Relaxed crystal structures

PtSnI8 (C2), relaxed in r2SCAN+rVV10:
{"group": "C2", "cell": {"a": 8.08, "b": 16.202, "c": 6.99, "beta": 124.89}, "sites": [["Pt", "2a", 0, 0.995, 0], ["Sn", "2b", 0, 0.1305, 0.5], ["I", "4c", 0.7578, 0.1125, -0.0046], ["I", "4c", 0.2303, -0.0091, 0.4672], ["I", "4c", 0.2413, 0.8812, 0.0006], ["I", "4c", 0.735, 0.2418, 0.4841]]}

PtSnI6 (P42/mcm), relaxed in r2SCAN+rVV10:
{"group": "P4_2/mcm", "cell": {"a": 6.665, "c": 12.815}, "sites": [["Pt", "2a", 0, 0, 0], ["Sn", "2d", 0.5, 0.5, 0.25], ["I", "4i", 0.2789, 0.2789, 0], ["I", "8o", 0.2118, 0.2118, 0.3475]]}

NaSn2I5 (I4/mcm), relaxed in r2SCAN+rVV10:
{"group": "I4/mcm", "cell": {"a": 8.695, "c": 15.351}, "sites": [["Na", "4a", 0, 0, 0.25], ["Sn", "8h", 0.1706, 0.6706, 0], ["I", "4c", 0, 0, 0], ["I", "16l", 0.1617, 0.6617, 0.3577]]}

PtSnI6 (R3), relaxed in r2SCAN+rVV10:
{"group": "R3", "cell": {"a": 7.428, "c": 18.954}, "sites": [["Pt", "3a", 0, 0, 0], ["Sn", "3a", 0, 0, 0.3165], ["I", "9b", 0.2721, -0.0422, 0.0846], ["I", "9b", 0.742, 0.059, 0.9171]]}

PtSnI6 (R3), relaxed in vdW-DF2:
{"group": "R3", "cell": {"a": 7.785, "c": 19.696}, "sites": [["Pt", "3a", 0, 0, 0], ["Sn", "3a", 0, 0, 0.3213], ["I", "9b", 0.2772, -0.0307, 0.0854], ["I", "9b", 0.7347, 0.0477, 0.9165]]}

PdSnI6 (R3), relaxed in r2SCAN+rVV10:
{"group": "R3", "cell": {"a": 7.301, "c": 19.034}, "sites": [["Pd", "3a", 0, 0, 0], ["Sn", "3a", 0, 0, 0.3221], ["I", "9b", 0.2859, -0.0302, 0.0869], ["I", "9b", 0.7315, 0.0516, 0.9162]]}

PtSnI6 (R3), relaxed in PBE:
{"group": "R3", "cell": {"a": 7.616, "c": 20.673}, "sites": [["Pt", "3a", 0, 0, 0], ["Sn", "3a", 0, 0, 0.3172], ["I", "9b", 0.2586, -0.0555, 0.0777], ["I", "9b", 0.7453, 0.0572, 0.9239]]}
